Relaxed structures: Pnnm FeAs2(010) on P21/m ZrSe3(001)

4 cells of FeAs2(010) on 3 of ZrSe3(001), with [100] along [100]; the film is strained by +3.4% and −1.5% in the plane and −0.3% along its normal. The learned potential PET-MAD placed the film on the substrate, for up to three pairs of terminations. DFT then relaxed up to 6 Å on each side of the interface, with the rest of the substrate held and the rest of the film rigid, and the same atoms of each slab alone.

The interface (64 As, 32 Fe, 54 Se and 18 Zr atoms), relaxed in r2SCAN+rVV10:
168
Lattice="0 5.4177 0 -11.283 0 0 0 0 64" pbc="T T F"
Se -10.341 5.232 7.232
Se -6.58 5.232 7.232
Se -2.819 5.232 7.232
Se -10.35 2.155 7.257
Se -6.589 2.155 7.257
Se -2.828 2.155 7.257
Zr -8.465 0.978 8.877
Zr -4.704 0.978 8.877
Zr -0.943 0.978 8.877
Se -8.462 3.69 9.865
Se -4.701 3.69 9.865
Se -0.94 3.69 9.865
Se -10.344 0.977 10.86
Se -6.583 0.977 10.86
Se -2.822 0.977 10.86
Zr -10.343 3.688 11.846
Zr -6.582 3.688 11.846
Zr -2.821 3.688 11.846
Se -8.462 2.49 13.45
Se -4.701 2.49 13.45
Se -0.94 2.49 13.45
Se -8.462 4.844 13.508
Se -4.701 4.844 13.508
Se -0.94 4.844 13.508
Se -10.343 1.056 16.687
Se -6.582 1.056 16.687
Se -2.821 1.056 16.687
Se -10.343 3.41 16.744
Se -6.582 3.41 16.744
Se -2.821 3.41 16.744
Zr -8.462 2.211 18.349
Zr -4.701 2.211 18.349
Zr -0.94 2.211 18.349
Se -8.462 4.924 19.321
Se -4.701 4.924 19.321
Se -0.94 4.924 19.321
Se -10.343 2.209 20.337
Se -6.582 2.209 20.337
Se -2.821 2.209 20.337
Zr -10.343 4.922 21.31
Zr -6.582 4.922 21.31
Zr -2.821 4.922 21.31
Se -8.462 3.724 22.914
Se -4.701 3.724 22.914
Se -0.94 3.724 22.914
Se -8.462 0.66 22.972
Se -4.701 0.66 22.972
Se -0.94 0.66 22.972
Se -10.343 2.29 26.151
Se -6.582 2.29 26.151
Se -2.821 2.29 26.151
Se -10.343 4.644 26.209
Se -6.582 4.644 26.209
Se -2.821 4.644 26.209
Zr -8.462 3.445 27.813
Zr -4.701 3.445 27.813
Zr -0.94 3.445 27.813
Se -8.488 0.745 28.794
Se -4.7 0.691 28.811
Se -0.911 0.745 28.794
Se -6.588 3.438 29.796
Se -2.813 3.438 29.796
Se -10.342 3.467 29.787
Zr -6.657 0.697 30.771
Zr -2.741 0.697 30.771
Zr -10.341 0.733 30.868
Se -4.698 2 32.024
Se -8.499 2.224 32.214
Se -0.895 2.221 32.212
Se -8.44 4.959 32.49
Se -0.959 4.958 32.492
Se -4.697 5.129 32.669
As -6.131 2.755 34.506
As -3.24 2.757 34.5
As -8.907 2.667 34.719
As -0.46 2.669 34.716
Fe -4.686 4.407 35.304
Fe -10.323 4.33 35.407
Fe -7.56 4.386 35.383
Fe -1.806 4.387 35.379
As -0.447 0.659 36.148
As -6.092 0.759 36.059
As -3.274 0.761 36.055
As -8.919 0.658 36.151
As -4.682 3.459 37.424
As -10.324 3.447 37.511
As -7.479 3.461 37.482
As -1.886 3.461 37.479
Fe -8.909 1.718 38.246
Fe -6.088 1.715 38.242
Fe -3.276 1.716 38.24
Fe -0.456 1.718 38.246
As -10.324 0.004 39.087
As -7.488 5.416 39.077
As -4.682 5.402 39.05
As -1.877 5.415 39.076
As -8.913 2.682 40.404
As -6.092 2.682 40.404
As -3.271 2.682 40.404
As -0.451 2.682 40.404
Fe -10.323 4.421 41.213
Fe -7.502 4.421 41.213
Fe -4.682 4.421 41.213
Fe -1.861 4.421 41.213
As -8.913 0.741 42.023
As -6.092 0.741 42.023
As -3.271 0.741 42.023
As -0.451 0.741 42.023
As -10.323 3.448 43.371
As -7.503 3.448 43.371
As -4.682 3.448 43.371
As -1.861 3.448 43.371
Fe -8.913 1.711 44.182
Fe -6.092 1.711 44.182
Fe -3.272 1.711 44.182
Fe -0.451 1.711 44.182
As -10.324 5.39 44.99
As -7.503 5.39 44.99
As -4.682 5.39 44.99
As -1.861 5.39 44.99
As -8.913 2.682 46.339
As -6.092 2.682 46.339
As -3.271 2.682 46.339
As -0.451 2.682 46.339
Fe -10.323 4.421 47.148
Fe -7.502 4.421 47.148
Fe -4.682 4.421 47.148
Fe -1.861 4.421 47.148
As -8.913 0.741 47.959
As -6.092 0.741 47.959
As -3.271 0.741 47.959
As -0.451 0.741 47.959
As -10.323 3.448 49.306
As -7.503 3.448 49.306
As -4.682 3.448 49.306
As -1.861 3.448 49.306
Fe -8.913 1.711 50.117
Fe -6.092 1.711 50.117
Fe -3.272 1.711 50.117
Fe -0.451 1.711 50.117
As -10.324 5.39 50.926
As -7.503 5.39 50.926
As -4.682 5.39 50.926
As -1.861 5.39 50.926
As -8.913 2.702 52.252
As -6.092 2.702 52.252
As -3.272 2.702 52.252
As -0.451 2.702 52.252
Fe -10.322 4.414 53.06
Fe -7.502 4.414 53.06
Fe -4.681 4.414 53.06
Fe -1.86 4.414 53.06
As -8.913 0.732 53.828
As -6.093 0.732 53.828
As -3.272 0.732 53.828
As -0.451 0.732 53.828
As -10.318 3.422 55.239
As -7.497 3.422 55.239
As -4.676 3.422 55.239
As -1.856 3.422 55.239
Fe -8.914 1.641 55.897
Fe -6.093 1.641 55.897
Fe -3.272 1.641 55.897
Fe -0.451 1.641 55.897
As -10.321 0.016 56.823
As -7.5 0.016 56.823
As -4.679 0.016 56.823
As -1.858 0.016 56.823

The strained slab of Pnnm FeAs2(010) alone (64 As and 32 Fe atoms), relaxed in r2SCAN+rVV10:
96
Lattice="0 5.4177 0 -11.283 0 0 0 0 35.84" pbc="T T F"
As -8.906 2.792 6.683
As -6.085 2.792 6.683
As -3.264 2.792 6.683
As -0.444 2.792 6.683
Fe -10.316 4.404 7.686
Fe -7.496 4.404 7.686
Fe -4.675 4.404 7.686
Fe -1.854 4.404 7.686
As -8.906 0.799 8.306
As -6.085 0.799 8.306
As -3.264 0.799 8.306
As -0.444 0.799 8.306
As -10.316 3.468 9.722
As -7.495 3.468 9.722
As -4.675 3.468 9.722
As -1.854 3.468 9.722
Fe -8.906 1.741 10.506
Fe -6.085 1.741 10.506
Fe -3.264 1.741 10.506
Fe -0.444 1.741 10.506
As -10.316 0.013 11.316
As -7.495 0.013 11.316
As -4.675 0.013 11.316
As -1.854 0.013 11.316
As -8.906 2.707 12.66
As -6.085 2.707 12.66
As -3.264 2.707 12.66
As -0.444 2.707 12.66
Fe -10.316 4.446 13.47
Fe -7.495 4.446 13.47
Fe -4.675 4.446 13.47
Fe -1.854 4.446 13.47
As -8.906 0.766 14.28
As -6.085 0.766 14.28
As -3.264 0.766 14.28
As -0.444 0.766 14.28
As -10.316 3.474 15.627
As -7.496 3.474 15.627
As -4.675 3.474 15.627
As -1.854 3.474 15.627
Fe -8.906 1.736 16.438
Fe -6.085 1.736 16.438
Fe -3.265 1.736 16.438
Fe -0.444 1.736 16.438
As -10.317 5.415 17.247
As -7.496 5.415 17.247
As -4.675 5.415 17.247
As -1.854 5.415 17.247
As -8.906 2.707 18.596
As -6.085 2.707 18.596
As -3.264 2.707 18.596
As -0.444 2.707 18.596
Fe -10.316 4.446 19.405
Fe -7.495 4.446 19.405
Fe -4.675 4.446 19.405
Fe -1.854 4.446 19.405
As -8.906 0.766 20.215
As -6.085 0.766 20.215
As -3.264 0.766 20.215
As -0.444 0.766 20.215
As -10.316 3.474 21.562
As -7.496 3.474 21.562
As -4.675 3.474 21.562
As -1.854 3.474 21.562
Fe -8.906 1.736 22.373
Fe -6.085 1.736 22.373
Fe -3.265 1.736 22.373
Fe -0.444 1.736 22.373
As -10.317 5.415 23.182
As -7.496 5.415 23.182
As -4.675 5.415 23.182
As -1.854 5.415 23.182
As -8.906 2.727 24.509
As -6.085 2.727 24.509
As -3.264 2.727 24.509
As -0.444 2.727 24.509
Fe -10.315 4.439 25.316
Fe -7.495 4.439 25.316
Fe -4.674 4.439 25.316
Fe -1.853 4.439 25.316
As -8.906 0.757 26.084
As -6.086 0.757 26.084
As -3.265 0.757 26.084
As -0.444 0.757 26.084
As -10.311 3.447 27.496
As -7.49 3.447 27.496
As -4.67 3.447 27.496
As -1.849 3.447 27.496
Fe -8.907 1.667 28.153
Fe -6.086 1.667 28.153
Fe -3.265 1.667 28.153
Fe -0.444 1.667 28.153
As -10.314 0.041 29.079
As -7.493 0.041 29.079
As -4.672 0.041 29.079
As -1.851 0.041 29.079
